Relaxed crystal structures

LaMg9Pd2 (I41/amd), relaxed in r2SCAN:
{"group": "I4_1/amd", "origin": 2, "cell": {"a": 11.711, "c": 7.537}, "sites": [["La", "4a", 0, 0.75, 0.125], ["Mg", "4b", 0, 0.25, 0.375], ["Mg", "32i", 0.1225, 0.0524, 0.1906], ["Pd", "8d", 0, 0, 0.5]]}

CaPd3Ti4O12 (Im-3), relaxed in r2SCAN:
{"group": "Im-3", "cell": {"a": 7.494}, "sites": [["Ca", "2a", 0, 0, 0], ["Pd", "6b", 0, 0.5, 0.5], ["Ti", "8c", 0.25, 0.25, 0.25], ["O", "24g", 0, 0.2946, 0.1791]]}

Bi2PdO4 (P4/ncc), relaxed in PBEsol:
{"group": "P4/ncc", "origin": 2, "cell": {"a": 8.486, "c": 6.012}, "sites": [["Bi", "8f", 0.9197, 0.0803, 0.25], ["Pd", "4c", 0.25, 0.25, 0.0817], ["O", "16g", 0.0371, 0.3533, 0.0894]]}

Li2PdO2 (Immm), relaxed in PBEsol:
{"group": "Immm", "cell": {"a": 3.767, "b": 2.988, "c": 9.084}, "sites": [["Pd", "2a", 0, 0, 0], ["Li", "4i", 0, 0, 0.3035], ["O", "4j", 0.5, 0, 0.3493]]}

K2PdO2 (Immm), relaxed in PBEsol:
{"group": "Immm", "cell": {"a": 8.498, "b": 5.985, "c": 3.122}, "sites": [["Pd", "2a", 0, 0, 0], ["K", "4f", 0.1754, 0.5, 0], ["O", "4h", 0, 0.2205, 0.5]]}

K2PdS2 (Immm), relaxed in PBEsol:
{"group": "Immm", "cell": {"a": 9.337, "b": 7.007, "c": 3.6}, "sites": [["Pd", "2a", 0, 0, 0], ["K", "4f", 0.1917, 0.5, 0], ["S", "4h", 0, 0.2171, 0.5]]}

Na2PdS2 (Cmc21), relaxed in r2SCAN:
{"group": "Cmc2_1", "cell": {"a": 3.549, "b": 10.299, "c": 10.847}, "sites": [["Pd", "4a", 0, 0.866, 0], ["S", "4a", 0, 0.4542, 0.1171], ["S", "4a", 0, 0.2796, 0.8809], ["Na", "4a", 0, 0.1732, 0.1641], ["Na", "4a", 0, 0.4319, 0.3747]]}

Na2PdS2 (Cmc21), relaxed in PBEsol:
{"group": "Cmc2_1", "cell": {"a": 3.537, "b": 10.321, "c": 10.808}, "sites": [["Pd", "4a", 0, 0.8657, 0], ["S", "4a", 0, 0.4503, 0.1169], ["S", "4a", 0, 0.2828, 0.8812], ["Na", "4a", 0, 0.1705, 0.163], ["Na", "4a", 0, 0.43, 0.375]]}

La2PdPtO5 (P2/m), relaxed in r2SCAN:
{"group": "P2/m", "cell": {"a": 6.721, "b": 5.617, "c": 6.734, "beta": 89.64}, "sites": [["La", "2m", 0.2627, 0, 0.1069], ["La", "2n", 0.8921, 0.5, 0.2617], ["Pd", "2m", 0.3097, 0, 0.5954], ["Pt", "2n", 0.4032, 0.5, 0.3087], ["O", "4o", 0.2005, 0.2578, 0.4054], ["O", "4o", 0.5929, 0.7571, 0.2013], ["O", "2i", 0, 0.2491, 0]]}

La3BiPd4O10 (Pm), relaxed in r2SCAN:
{"group": "Pm", "cell": {"a": 6.718, "b": 5.597, "c": 6.738, "beta": 89.92}, "sites": [["Bi", "1a", 0.2296, 0, 0.1085], ["La", "1a", 0.7118, 0, 0.8992], ["La", "1b", 0.891, 0.5, 0.2702], ["La", "1b", 0.1077, 0.5, 0.739], ["Pd", "1a", 0.3098, 0, 0.5846], ["Pd", "1a", 0.6947, 0, 0.4066], ["Pd", "1b", 0.4072, 0.5, 0.3013], ["Pd", "1b", 0.5964, 0.5, 0.6829], ["O", "2c", 0.2019, 0.2523, 0.3923], ["O", "2c", 0.8023, 0.2555, 0.5979], ["O", "2c", 0.6038, 0.2467, 0.2041], ["O", "2c", 0.4035, 0.2448, 0.7853], ["O", "2c", -0.0014, 0.2467, 0.0023]]}

PbLa3Pd3AuO10 (Pm), relaxed in r2SCAN:
{"group": "Pm", "cell": {"a": 6.756, "b": 5.623, "c": 6.852, "beta": 89.56}, "sites": [["Pb", "1a", 0.2366, 0, 0.0978], ["La", "1a", 0.7151, 0, 0.9098], ["La", "1b", 0.8961, 0.5, 0.264], ["La", "1b", 0.0892, 0.5, 0.7422], ["Au", "1a", 0.3082, 0, 0.5811], ["Pd", "1a", 0.696, 0, 0.4107], ["Pd", "1b", 0.4106, 0.5, 0.3103], ["Pd", "1b", 0.5948, 0.5, 0.6767], ["O", "2c", 0.2024, 0.2604, 0.4038], ["O", "2c", 0.799, 0.2538, 0.6001], ["O", "2c", 0.6082, 0.2495, 0.2132], ["O", "2c", 0.4013, 0.2474, 0.7754], ["O", "2c", 0.9833, 0.2526, -0.004]]}
